Relaxed point defects in GaInO3 (C2/m)

Each is one defect in a periodic cell, named by the atoms that it adds and removes. Nearby atoms may have rearranged, and its site needn't be the most stable one. Unless it was free, the lattice is the bulk crystal's, which may come from another functional.

One O vacancy (Ga18In18O53, charge +2), loosely relaxed in r2SCAN+rVV10:
89
Lattice="0 9.6614 0 7.7169 4.8307 -5.851 -11.6602 0 -5.9103" pbc="T T T"
Ga -5.385 4.833 -10.558
Ga -5.368 8.083 -10.501
Ga -5.368 11.246 -10.502
O -4.492 6.452 -10.342
O -4.492 12.877 -10.338
O -4.439 9.665 -10.242
In -2.312 9.66 -9.955
In -2.368 6.434 -9.934
In -2.368 12.885 -9.934
O -6.698 4.831 -9.253
O -0.263 6.43 -9.212
O -6.711 8.077 -9.217
O -0.206 9.662 -9.233
O -6.712 11.246 -9.219
O -0.263 12.891 -9.212
O -2.46 4.829 -8.428
O -2.454 8.063 -8.429
O -2.454 11.257 -8.427
In -0.351 8.029 -7.756
In -0.352 11.293 -7.754
In -6.788 3.23 -7.719
In -0.347 4.829 -7.69
In -6.788 6.429 -7.717
In -6.824 9.663 -7.667
O -4.669 3.207 -7.373
O 1.801 4.83 -7.39
O -4.668 6.448 -7.375
O 1.803 8.019 -7.415
O 1.802 11.302 -7.417
O -4.702 9.658 -7.314
Ga 2.669 9.661 -7.236
Ga -3.771 4.827 -7.111
Ga 2.714 6.424 -7.105
Ga -3.764 8.058 -7.111
Ga -3.764 11.259 -7.11
Ga 2.713 12.898 -7.107
O -7.22 1.637 -6.43
O -0.68 3.203 -6.391
O -7.135 4.829 -6.418
O 5.778 4.829 -6.449
O -0.682 6.456 -6.395
O -7.219 8.024 -6.429
O -0.543 9.66 -6.435
O 5.61 8.148 -6.298
O 5.611 11.178 -6.299
O -9.686 3.205 -5.38
O -3.204 4.829 -5.373
O 3.247 6.448 -5.355
O -9.687 6.453 -5.381
O -3.182 8.086 -5.361
O -9.731 9.66 -5.393
O -3.181 11.233 -5.36
O 3.244 12.872 -5.356
O 2.605 9.663 -5.348
Ga 0.65 9.66 -5.098
Ga -6.696 1.642 -4.691
Ga -6.589 4.831 -4.684
Ga -6.695 8.021 -4.69
Ga -0.18 3.206 -4.64
Ga -0.181 6.454 -4.644
O -5.694 3.203 -4.414
O 0.71 4.831 -4.367
O -5.694 6.46 -4.416
O -5.826 9.663 -4.448
O 0.726 8.024 -4.246
O 0.724 11.295 -4.245
In -3.571 3.205 -4.097
In 2.836 4.828 -4.054
In -3.571 6.453 -4.097
In -3.787 9.66 -4.132
In 2.881 7.995 -3.969
In 2.88 11.327 -3.968
O -1.495 3.189 -3.297
O -1.495 6.471 -3.3
O -3.623 1.536 -2.569
O -3.676 4.829 -2.583
O -3.623 8.123 -2.57
O 2.754 3.254 -2.515
O 2.755 6.404 -2.516
O 2.73 9.66 -2.529
In -1.578 4.832 -1.837
In -1.623 1.729 -1.68
In -1.621 7.932 -1.683
O 0.476 1.621 -1.463
O 0.477 8.034 -1.463
O 0.503 4.827 -1.438
Ga 1.439 3.221 -1.206
Ga 1.439 6.433 -1.207
Ga 1.394 9.658 -1.223

One O vacancy (Ga18In18O53, charge +1, atomic moments summing to 0.6 μB), loosely relaxed in r2SCAN+rVV10:
89
Lattice="0 9.6614 0 7.7169 4.8307 -5.851 -11.6602 0 -5.9103" pbc="T T T"
Ga -5.384 4.832 -10.54
Ga -5.369 8.055 -10.546
Ga -5.37 11.269 -10.545
O -4.473 6.443 -10.297
O -4.461 9.662 -10.284
O -4.475 12.881 -10.296
In -2.352 6.432 -9.941
In -2.34 9.66 -9.947
In -2.352 12.887 -9.941
O -6.702 4.83 -9.231
O -0.244 6.425 -9.218
O -6.707 8.071 -9.242
O -0.223 9.661 -9.228
O -6.708 11.251 -9.241
O -0.245 12.897 -9.219
O -2.452 4.829 -8.425
O -2.456 8.057 -8.431
O -2.455 11.263 -8.43
In -0.361 8.031 -7.752
In -0.36 11.293 -7.751
In -6.788 3.227 -7.714
In -0.341 4.83 -7.69
In -6.789 6.433 -7.714
In -6.799 9.66 -7.694
O -4.673 3.212 -7.368
O 1.787 4.831 -7.361
O -4.673 6.442 -7.371
O 1.772 8.023 -7.401
O -4.684 9.658 -7.354
O 1.774 11.301 -7.404
Ga 2.636 9.662 -7.222
Ga -3.767 4.828 -7.111
Ga 2.699 6.432 -7.096
Ga -3.768 8.051 -7.111
Ga -3.767 11.265 -7.11
Ga 2.701 12.893 -7.096
O -7.182 1.62 -6.427
O -0.693 3.206 -6.397
O -7.154 4.83 -6.419
O 5.694 4.828 -6.375
O -0.693 6.455 -6.398
O -7.18 8.039 -6.427
O 5.666 8.069 -6.358
O -0.558 9.662 -6.429
O 5.663 11.249 -6.356
O -9.672 3.215 -5.373
O -3.213 4.83 -5.372
O -9.673 6.443 -5.374
O -3.188 8.066 -5.372
O -9.683 9.66 -5.387
O -3.185 11.252 -5.371
O 3.22 6.457 -5.343
O 2.57 9.663 -5.334
O 3.219 12.864 -5.343
Ga 0.591 9.662 -5.049
Ga -6.652 1.617 -4.683
Ga -6.614 4.83 -4.685
Ga -6.652 8.043 -4.682
Ga -0.195 3.218 -4.644
Ga -0.195 6.444 -4.645
O -5.708 3.212 -4.418
O 0.717 4.832 -4.379
O -5.707 6.448 -4.418
O -5.744 9.661 -4.438
O 0.715 8.012 -4.231
O 0.713 11.311 -4.229
In -3.586 3.211 -4.089
In 2.841 4.83 -4.052
In -3.585 6.448 -4.087
In -3.659 9.66 -4.091
In 2.867 7.995 -3.964
In 2.866 11.327 -3.963
O -1.508 3.217 -3.316
O -1.507 6.443 -3.316
O -3.687 1.586 -2.573
O -3.701 4.829 -2.564
O -3.683 8.076 -2.572
O 2.759 3.253 -2.506
O 2.76 6.406 -2.506
O 2.75 9.66 -2.528
In -1.603 1.618 -1.798
In -1.589 4.83 -1.826
In -1.602 8.038 -1.796
O 0.506 1.616 -1.429
O 0.511 4.828 -1.445
O 0.506 8.039 -1.429
Ga 1.437 3.223 -1.199
Ga 1.437 6.432 -1.199
Ga 1.419 9.658 -1.213

One Ga vacancy (Ga17In18O54, charge -3), loosely relaxed in r2SCAN+rVV10:
89
Lattice="0 9.6614 0 7.7169 4.8307 -5.851 -11.6602 0 -5.9103" pbc="T T T"
Ga -5.364 4.832 -10.5
Ga -5.388 8.064 -10.536
Ga -5.386 11.262 -10.534
O -4.485 6.457 -10.355
O -4.468 9.662 -10.273
O -4.485 12.87 -10.346
In -2.383 6.409 -9.852
In -2.334 9.663 -9.927
In -2.38 12.915 -9.852
O -6.733 8.075 -9.255
O -6.733 11.251 -9.255
O -6.73 4.833 -9.249
O -0.201 6.47 -9.205
O -0.198 9.662 -9.243
O -0.2 12.854 -9.204
O -2.407 4.832 -8.507
O -2.419 8.093 -8.409
O -2.42 11.231 -8.409
In -6.736 3.226 -7.695
In -0.513 4.831 -7.655
In -6.737 6.438 -7.693
In -0.326 8.063 -7.722
In -6.798 9.662 -7.698
In -0.327 11.26 -7.721
O -4.753 3.099 -7.377
O 1.721 4.831 -7.403
O -4.75 6.562 -7.393
O 1.786 8.071 -7.363
O -4.696 9.663 -7.365
O 1.786 11.253 -7.364
Ga 2.636 6.434 -7.132
Ga -3.795 8.031 -7.114
Ga 2.717 9.662 -7.107
Ga -3.793 11.293 -7.113
Ga 2.636 12.891 -7.131
O -7.282 1.601 -6.409
O -0.562 3.176 -6.387
O -7.296 4.831 -6.412
O -0.559 6.485 -6.387
O -7.279 8.062 -6.407
O 5.714 8.072 -6.367
O -0.639 9.661 -6.395
O 5.719 11.251 -6.365
O 5.714 4.83 -6.346
O 3.163 6.432 -5.37
O -9.756 6.472 -5.35
O -3.153 8.096 -5.38
O -9.733 9.663 -5.397
O -3.147 11.223 -5.379
O 3.163 12.891 -5.369
O -9.755 3.192 -5.349
O 3.201 9.662 -5.345
O -2.759 4.829 -5.229
Ga -6.644 1.617 -4.695
Ga -6.595 4.83 -4.728
Ga -6.643 8.047 -4.693
Ga -0.183 3.221 -4.623
Ga -0.18 6.437 -4.623
Ga -0.175 9.66 -4.635
O -5.717 9.663 -4.476
O -5.698 3.219 -4.433
O -5.697 6.443 -4.438
O 0.739 8.057 -4.356
O 0.739 11.264 -4.358
O 0.728 4.828 -4.328
In -3.537 3.262 -4.212
In -3.537 6.396 -4.21
In -3.604 9.66 -4.069
In 2.857 4.831 -4.033
In 2.85 8.047 -4.044
In 2.849 11.277 -4.044
O -1.441 3.168 -3.268
O -1.442 6.491 -3.271
O -1.488 9.661 -3.309
O -3.73 1.622 -2.575
O -3.697 4.831 -2.555
O -3.729 8.039 -2.575
O 2.753 3.217 -2.523
O 2.752 6.443 -2.522
O 2.736 9.661 -2.539
In -1.609 4.83 -1.854
In -1.632 1.609 -1.794
In -1.632 8.052 -1.795
O 0.508 1.611 -1.493
O 0.508 8.05 -1.492
O 0.522 4.83 -1.446
Ga 1.438 3.209 -1.199
Ga 1.435 6.452 -1.2
Ga 1.424 9.661 -1.216

One Ga vacancy (Ga17In18O54, charge -2, atomic moments summing to 0.8 μB), loosely relaxed in r2SCAN+rVV10:
89
Lattice="0 9.6614 0 7.7169 4.8307 -5.851 -11.6602 0 -5.9103" pbc="T T T"
Ga -5.361 4.832 -10.514
Ga -5.385 8.06 -10.543
Ga -5.383 11.265 -10.542
O -4.487 6.457 -10.321
O -4.469 9.662 -10.29
O -4.486 12.869 -10.321
In -2.376 6.41 -9.864
In -2.338 9.661 -9.918
In -2.375 12.914 -9.865
O -6.712 4.832 -9.24
O -0.195 6.482 -9.2
O -6.716 8.072 -9.246
O -0.205 9.663 -9.224
O -6.716 11.253 -9.248
O -0.194 12.843 -9.2
O -2.375 4.831 -8.516
O -2.426 8.085 -8.398
O -2.425 11.236 -8.399
In -6.727 3.226 -7.691
In -0.47 4.832 -7.686
In -6.727 6.437 -7.691
In -0.33 8.059 -7.715
In -6.792 9.663 -7.698
In -0.33 11.266 -7.714
O 1.733 4.83 -7.384
O 1.794 8.063 -7.362
O -4.683 9.659 -7.351
O 1.794 11.261 -7.362
O -4.733 3.115 -7.349
O -4.731 6.54 -7.347
Ga 2.649 6.428 -7.109
Ga -3.786 8.03 -7.103
Ga 2.712 9.662 -7.107
Ga -3.786 11.29 -7.105
Ga 2.65 12.895 -7.11
O -7.272 1.602 -6.415
O -0.614 3.196 -6.375
O -7.296 4.832 -6.418
O 5.743 4.83 -6.364
O -0.613 6.467 -6.376
O -7.27 8.062 -6.415
O 5.724 8.064 -6.382
O -0.653 9.661 -6.391
O 5.727 11.258 -6.382
O -3.019 4.831 -5.353
O 3.185 6.434 -5.358
O -3.161 8.078 -5.359
O -9.728 9.662 -5.412
O 3.225 9.661 -5.356
O -3.16 11.245 -5.361
O 3.185 12.89 -5.358
O -9.743 3.197 -5.349
O -9.743 6.464 -5.349
Ga -6.658 1.613 -4.699
Ga -6.632 4.835 -4.722
Ga -6.657 8.053 -4.698
Ga -0.141 3.214 -4.63
Ga -0.139 6.449 -4.632
Ga -0.165 9.662 -4.642
O -5.72 9.664 -4.46
O -5.719 3.226 -4.44
O -5.717 6.442 -4.439
O 0.753 8.063 -4.361
O 0.753 11.261 -4.361
O 0.746 4.831 -4.338
In -3.614 3.209 -4.133
In -3.611 6.452 -4.13
In -3.609 9.662 -4.067
In 2.876 4.831 -4.019
In 2.874 8.049 -4.038
In 2.874 11.274 -4.038
O -1.49 3.219 -3.343
O -1.488 6.443 -3.343
O -1.485 9.661 -3.322
O -3.721 1.611 -2.559
O -3.701 4.831 -2.586
O -3.72 8.05 -2.559
O 2.761 3.215 -2.524
O 2.761 6.445 -2.524
O 2.738 9.661 -2.546
In -1.615 1.612 -1.816
In -1.595 4.83 -1.843
In -1.614 8.049 -1.816
O 0.508 1.618 -1.503
O 0.528 4.828 -1.459
O 0.509 8.038 -1.502
Ga 1.452 3.21 -1.198
Ga 1.451 6.446 -1.198
Ga 1.421 9.659 -1.227

One In vacancy (Ga18In17O54, charge -3), loosely relaxed in r2SCAN+rVV10:
89
Lattice="0 9.6614 0 7.7169 4.8307 -5.851 -11.6602 0 -5.9103" pbc="T T T"
Ga -5.297 4.832 -10.518
Ga -5.342 8.054 -10.543
Ga -5.343 11.271 -10.544
O -4.433 6.461 -10.304
O -4.45 9.663 -10.285
O -4.434 12.864 -10.304
In -2.267 6.417 -9.898
In -2.303 9.658 -9.912
In -2.267 12.902 -9.898
O -0.257 6.598 -9.315
O -0.258 12.718 -9.317
O -6.661 4.831 -9.232
O -6.679 8.047 -9.238
O -0.217 9.66 -9.189
O -6.679 11.275 -9.238
O -2.653 4.829 -8.598
O -2.487 8.076 -8.434
O -2.487 11.241 -8.433
In -6.754 3.23 -7.709
In -6.756 6.429 -7.707
In -0.354 7.935 -7.681
In -6.785 9.659 -7.713
In -0.354 11.386 -7.68
O -4.679 9.654 -7.387
O -4.655 3.223 -7.318
O 1.807 4.831 -7.346
O -4.656 6.427 -7.319
O 1.79 8.04 -7.326
O 1.79 11.282 -7.326
Ga -3.633 4.826 -7.104
Ga 2.651 6.4 -7.084
Ga -3.755 8.044 -7.092
Ga 2.665 9.661 -7.087
Ga -3.757 11.264 -7.092
Ga 2.65 12.922 -7.084
O -7.142 1.616 -6.437
O -7.176 4.828 -6.402
O 5.824 4.83 -6.366
O -7.145 8.041 -6.436
O 5.779 8.057 -6.378
O -0.654 9.662 -6.441
O 5.778 11.264 -6.379
O -0.98 3.131 -6.333
O -0.989 6.539 -6.327
O -9.748 3.223 -5.394
O -9.75 6.435 -5.394
O -9.673 9.659 -5.433
O -3.249 4.827 -5.328
O 3.263 6.448 -5.338
O -3.292 8.088 -5.331
O 3.24 9.662 -5.343
O -3.291 11.231 -5.331
O 3.263 12.877 -5.338
Ga -6.645 1.616 -4.658
Ga -0.22 3.241 -4.741
Ga -0.22 6.43 -4.739
Ga -6.644 8.041 -4.657
Ga -0.175 9.667 -4.693
Ga -6.621 4.829 -4.644
O -5.726 9.66 -4.471
O -5.686 3.224 -4.428
O 0.726 4.835 -4.374
O -5.685 6.433 -4.43
O 0.742 8.047 -4.389
O 0.742 11.284 -4.389
In -3.582 3.212 -4.066
In 2.85 4.831 -4.059
In -3.58 6.444 -4.067
In 2.852 8.045 -4.049
In -3.649 9.66 -4.005
In 2.851 11.279 -4.049
O -1.483 3.22 -3.319
O -1.483 6.441 -3.317
O -1.486 9.662 -3.345
O -3.689 1.624 -2.526
O 2.774 3.228 -2.526
O -3.711 4.829 -2.536
O 2.773 6.432 -2.526
O -3.69 8.034 -2.526
O 2.763 9.661 -2.545
In -1.588 1.611 -1.833
In -1.592 4.83 -1.848
In -1.589 8.05 -1.833
O 0.535 1.61 -1.523
O 0.526 4.829 -1.506
O 0.534 8.048 -1.524
Ga 1.431 3.222 -1.228
Ga 1.43 6.437 -1.228
Ga 1.431 9.66 -1.233

One In vacancy (Ga18In17O54, charge -2, atomic moments summing to 0.8 μB), loosely relaxed in r2SCAN+rVV10:
89
Lattice="0 9.6614 0 7.7169 4.8307 -5.851 -11.6602 0 -5.9103" pbc="T T T"
Ga -5.304 4.832 -10.516
Ga -5.349 8.052 -10.537
Ga -5.349 11.274 -10.537
O -4.435 6.46 -10.298
O -4.455 9.663 -10.28
O -4.436 12.865 -10.297
In -2.274 6.411 -9.894
In -2.316 9.659 -9.919
In -2.275 12.908 -9.894
O -0.253 6.571 -9.294
O -0.253 12.753 -9.294
O -6.662 4.831 -9.225
O -6.684 8.051 -9.232
O -0.215 9.66 -9.208
O -6.683 11.271 -9.231
O -2.641 4.83 -8.566
O -2.469 8.074 -8.418
O -2.468 11.244 -8.419
In -6.771 3.224 -7.708
In -6.773 6.436 -7.707
In -0.334 7.961 -7.727
In -6.795 9.66 -7.709
In -0.331 11.363 -7.729
O -4.68 9.657 -7.366
O -4.672 3.214 -7.312
O 1.788 4.825 -7.337
O -4.674 6.44 -7.313
O 1.783 8.031 -7.328
O 1.786 11.285 -7.329
Ga -3.684 4.829 -7.11
Ga 2.658 6.388 -7.094
Ga -3.762 8.047 -7.095
Ga 2.662 9.658 -7.088
Ga -3.763 11.266 -7.095
Ga 2.661 12.927 -7.092
O -0.643 9.662 -6.45
O -7.154 1.613 -6.429
O -7.183 4.829 -6.409
O 5.807 4.83 -6.361
O -7.155 8.045 -6.428
O 5.765 8.054 -6.371
O 5.765 11.268 -6.371
O -0.968 3.152 -6.32
O -0.975 6.514 -6.319
O -9.747 3.219 -5.389
O -9.747 6.439 -5.389
O -3.203 8.068 -5.351
O -9.681 9.66 -5.43
O -3.202 11.25 -5.351
O -3.251 4.829 -5.337
O 3.255 6.449 -5.344
O 3.221 9.661 -5.345
O 3.257 12.874 -5.343
Ga -6.646 1.607 -4.656
Ga -0.197 3.243 -4.681
Ga -6.614 4.828 -4.663
Ga -0.198 6.429 -4.681
Ga -6.645 8.051 -4.656
Ga -0.177 9.667 -4.689
O -5.7 9.66 -4.478
O -5.692 3.219 -4.427
O 0.738 4.836 -4.408
O -5.691 6.439 -4.428
O 0.735 8.044 -4.416
O 0.735 11.289 -4.416
In -3.595 3.213 -4.064
In 2.876 4.831 -4.062
In -3.594 6.444 -4.063
In 2.859 8.044 -4.05
In -3.619 9.659 -4.037
In 2.859 11.277 -4.049
O -1.486 3.227 -3.318
O -1.486 6.435 -3.317
O -1.478 9.662 -3.344
O 2.752 9.66 -2.552
O -3.691 1.616 -2.545
O 2.762 3.228 -2.534
O -3.715 4.828 -2.537
O 2.761 6.432 -2.534
O -3.689 8.04 -2.544
In -1.596 1.609 -1.821
In -1.604 4.831 -1.823
In -1.596 8.05 -1.821
O 0.529 1.611 -1.533
O 0.522 4.828 -1.518
O 0.528 8.046 -1.533
Ga 1.429 3.22 -1.224
Ga 1.428 6.437 -1.224
Ga 1.426 9.659 -1.234

One interstitial O atom (Ga18In18O55, charge -2), loosely relaxed in r2SCAN+rVV10:
91
Lattice="0 9.6614 0 7.7169 4.8307 -5.851 -11.6602 0 -5.9103" pbc="T T T"
O -3.035 4.757 -11.015
Ga -5.04 4.878 -10.615
Ga -5.441 8.086 -10.533
O -4.516 9.682 -10.396
O -4.677 12.728 -10.151
O -4.46 6.619 -10.103
In -2.23 6.446 -10.027
In -2.442 9.686 -9.847
In -2.567 12.825 -9.706
O -6.577 4.907 -9.341
O -0.174 6.464 -9.19
O -6.76 8.098 -9.223
O -0.261 9.701 -9.216
O -6.8 11.202 -9.246
O -0.323 12.861 -9.218
O -2.343 4.919 -8.387
O -2.384 8.019 -8.413
O -2.566 11.204 -8.293
In -6.588 3.291 -7.922
In -6.708 6.432 -7.789
In -0.27 4.841 -7.742
In -0.3 8.054 -7.734
In -0.414 11.273 -7.69
In -6.907 9.673 -7.608
O -4.46 3.384 -7.537
O -4.682 9.496 -7.538
O 1.824 4.831 -7.343
O 1.8 8.066 -7.335
O 1.749 11.29 -7.346
O -4.635 6.436 -7.243
Ga 2.705 6.459 -7.076
Ga -3.703 8.029 -7.104
Ga 2.676 9.69 -7.069
Ga 2.706 12.868 -7.067
Ga -3.617 4.91 -7.04
Ga -4.102 11.24 -7.02
Ga -10.037 9.774 -6.891
O -6.091 11.365 -6.619
O -7.112 4.787 -6.498
O 5.657 11.282 -6.453
O -0.69 3.249 -6.406
O 5.835 4.859 -6.379
O -0.664 6.436 -6.401
O -7.218 7.947 -6.439
O 5.717 8.052 -6.393
O -0.676 9.646 -6.398
O -8.425 0.824 -5.899
O -9.653 3.342 -5.347
O -3.165 4.827 -5.279
O -9.748 6.499 -5.286
O 3.195 6.469 -5.326
O -3.203 8.061 -5.334
O 3.181 9.678 -5.321
O -3.319 11.258 -5.347
O 3.205 12.863 -5.317
Ga -6.818 1.513 -4.893
Ga -0.188 3.244 -4.658
Ga -6.681 4.794 -4.719
Ga -0.162 6.425 -4.654
Ga -6.716 7.99 -4.687
Ga 6.122 11.204 -4.695
Ga -0.189 9.653 -4.647
O -5.832 3.175 -4.394
O 0.766 4.824 -4.377
O -5.754 6.407 -4.401
O 0.717 8.047 -4.388
O -5.807 9.599 -4.431
O 0.691 11.281 -4.378
In -3.706 3.205 -4.043
In 2.931 4.842 -4.037
In -3.626 6.455 -4.033
In 2.816 8.059 -3.99
In -3.678 9.659 -4.038
In 2.784 11.272 -3.982
O -1.51 3.226 -3.346
O -1.476 6.45 -3.333
O -1.508 9.674 -3.344
O -3.696 1.607 -2.532
O 2.836 3.254 -2.506
O -3.731 4.832 -2.544
O 2.776 6.411 -2.507
O -3.694 8.058 -2.531
O 2.693 9.649 -2.534
In -1.525 1.624 -1.84
In -1.582 4.827 -1.844
In -1.499 8.077 -1.828
O 0.545 4.878 -1.474
O 0.627 8.11 -1.482
O 0.604 1.683 -1.446
Ga 1.508 3.294 -1.19
Ga 1.476 6.49 -1.154

One interstitial O atom (Ga18In18O55, charge -1, atomic moments summing to 0.9 μB), loosely relaxed in r2SCAN+rVV10:
91
Lattice="0 9.6614 0 7.7169 4.8307 -5.851 -11.6602 0 -5.9103" pbc="T T T"
O -2.792 14.434 -11.078
Ga -5.128 4.861 -10.581
Ga -5.471 11.231 -10.586
Ga -5.423 8.075 -10.546
O -4.5 9.672 -10.342
O -4.464 6.559 -10.163
O -4.578 12.78 -10.187
In -2.285 6.477 -9.955
In -2.405 9.689 -9.875
In -2.465 12.835 -9.775
O -6.612 4.881 -9.306
O -6.758 11.229 -9.253
O -0.206 6.467 -9.172
O -6.737 8.071 -9.233
O -0.257 9.694 -9.202
O -0.294 12.876 -9.212
O -2.386 4.885 -8.384
O -2.411 8.044 -8.403
O -2.537 11.234 -8.331
In -6.681 3.281 -7.862
In -6.742 6.426 -7.762
In -0.307 4.842 -7.706
In -0.318 8.064 -7.7
In -6.863 9.639 -7.679
In -0.398 11.274 -7.679
O -4.567 3.335 -7.452
O -4.683 9.553 -7.474
O 1.798 4.835 -7.339
O -4.646 6.438 -7.295
O 1.787 8.064 -7.328
O 1.753 11.287 -7.348
Ga -3.672 4.88 -7.051
Ga 2.695 6.455 -7.082
Ga -3.726 8.037 -7.089
Ga 2.677 9.684 -7.078
Ga -4.023 11.253 -7.055
Ga 2.691 12.877 -7.08
Ga -10.145 9.738 -7.033
O -6.347 1.683 -6.56
O -7.154 4.804 -6.46
O -0.705 3.24 -6.392
O 5.847 4.85 -6.372
O -0.694 6.444 -6.39
O -7.192 7.977 -6.433
O 5.724 8.056 -6.392
O -0.704 9.659 -6.385
O 5.699 11.284 -6.426
O -8.429 0.814 -5.895
O -9.669 3.307 -5.352
O -3.333 11.265 -5.356
O -3.182 4.83 -5.301
O -9.709 6.481 -5.326
O 3.221 6.458 -5.342
O -3.211 8.057 -5.334
O 3.208 9.671 -5.337
O 3.22 12.876 -5.336
Ga -6.721 1.549 -4.754
Ga -6.671 4.808 -4.697
Ga -6.685 8.007 -4.68
Ga -0.175 3.239 -4.649
Ga -0.166 6.432 -4.648
Ga -0.178 9.66 -4.645
O -5.791 3.201 -4.366
O 0.761 4.83 -4.381
O -5.741 6.417 -4.407
O 0.726 8.051 -4.397
O -5.773 9.611 -4.394
O 0.718 11.28 -4.388
In -3.666 3.214 -4.042
In 2.912 4.842 -4.049
In -3.618 6.449 -4.037
In 2.831 8.052 -4.027
In -3.647 9.66 -4.041
In 2.823 11.274 -4.021
O -1.504 3.226 -3.343
O -1.483 6.449 -3.332
O -1.502 9.675 -3.342
O 2.72 9.649 -2.555
O -3.7 1.608 -2.535
O 2.808 3.239 -2.515
O -3.721 4.835 -2.542
O 2.77 6.422 -2.525
O -3.698 8.059 -2.533
In -1.556 1.623 -1.836
In -1.583 4.833 -1.837
In -1.536 8.069 -1.833
O 0.568 1.676 -1.482
O 0.54 4.867 -1.469
O 0.588 8.085 -1.508
Ga 1.484 3.276 -1.194
Ga 1.468 6.477 -1.18

One interstitial Ga atom (Ga19In18O54, charge +3), loosely relaxed in r2SCAN+rVV10:
91
Lattice="0 9.6614 0 7.7169 4.8307 -5.851 -11.6602 0 -5.9103" pbc="T T T"
Ga -3.951 4.835 -11.754
Ga -5.244 7.922 -10.666
Ga -5.245 11.416 -10.667
O -4.37 6.301 -10.437
O -4.369 13.035 -10.436
O -4.555 9.669 -10.205
In -2.359 9.666 -9.894
In -2.375 6.485 -9.742
In -2.373 12.847 -9.743
O -6.604 7.889 -9.353
O -6.607 11.445 -9.355
O -7.017 4.836 -9.17
O -0.234 6.43 -9.223
O -0.212 9.666 -9.209
O -0.233 12.901 -9.222
O -2.473 4.834 -8.351
O -2.426 8.104 -8.356
O -2.425 11.227 -8.357
In -6.341 9.668 -8.252
In -6.837 3.197 -7.709
In -0.334 4.835 -7.693
In -6.837 6.475 -7.708
In -0.278 8.07 -7.713
In -0.277 11.26 -7.711
O -4.724 3.176 -7.39
O -4.724 6.491 -7.391
O 1.775 4.834 -7.341
O 1.83 8.031 -7.271
O 1.831 11.298 -7.272
O -4.586 9.665 -7.237
Ga -3.865 4.834 -7.115
Ga 2.701 6.416 -7.072
Ga 2.723 9.665 -7.06
Ga 2.701 12.913 -7.07
Ga -3.702 8.023 -7.027
Ga -3.702 11.307 -7.028
Ga -8.631 9.666 -6.693
O -7.295 1.402 -6.473
O -0.761 3.199 -6.462
O -7.204 4.835 -6.454
O 5.834 4.835 -6.453
O -0.766 6.47 -6.462
O 5.783 8.033 -6.457
O -7.298 8.269 -6.471
O 5.783 11.3 -6.458
O -0.597 9.664 -6.391
O -3.345 4.835 -5.373
O -9.715 3.199 -5.306
O 3.345 6.24 -5.301
O -9.713 6.471 -5.306
O -3.178 8.031 -5.303
O -9.784 9.666 -5.304
O 3.264 9.667 -5.317
O -3.179 11.301 -5.304
O 3.342 13.092 -5.299
Ga 4.656 4.835 -5.083
Ga -6.649 1.585 -4.701
Ga -0.239 3.194 -4.738
Ga -6.664 4.836 -4.709
Ga -0.239 6.478 -4.74
Ga -6.65 8.086 -4.699
Ga -0.078 9.666 -4.648
O -5.775 3.2 -4.499
O 0.648 4.836 -4.535
O -5.774 6.472 -4.5
O 0.782 8.009 -4.375
O -5.718 9.666 -4.435
O 0.781 11.324 -4.373
In -3.665 3.239 -4.053
In -3.665 6.431 -4.053
In 2.896 8.027 -4.064
In -3.609 9.666 -4.071
In 2.895 11.304 -4.062
In 2.378 4.835 -3.478
O -1.514 3.273 -3.407
O -1.513 6.399 -3.408
O -1.469 9.666 -3.41
O -3.727 4.834 -2.558
O 3.058 9.665 -2.602
O -3.708 1.6 -2.543
O -3.708 8.07 -2.542
O 2.664 3.047 -2.406
O 2.662 6.624 -2.408
In -1.567 1.654 -2.018
In -1.566 8.017 -2.019
In -1.577 4.836 -1.874
O 0.631 4.835 -1.572
O 0.428 1.461 -1.322
O 0.428 8.208 -1.322
Ga 1.303 3.079 -1.091
Ga 1.304 6.592 -1.09
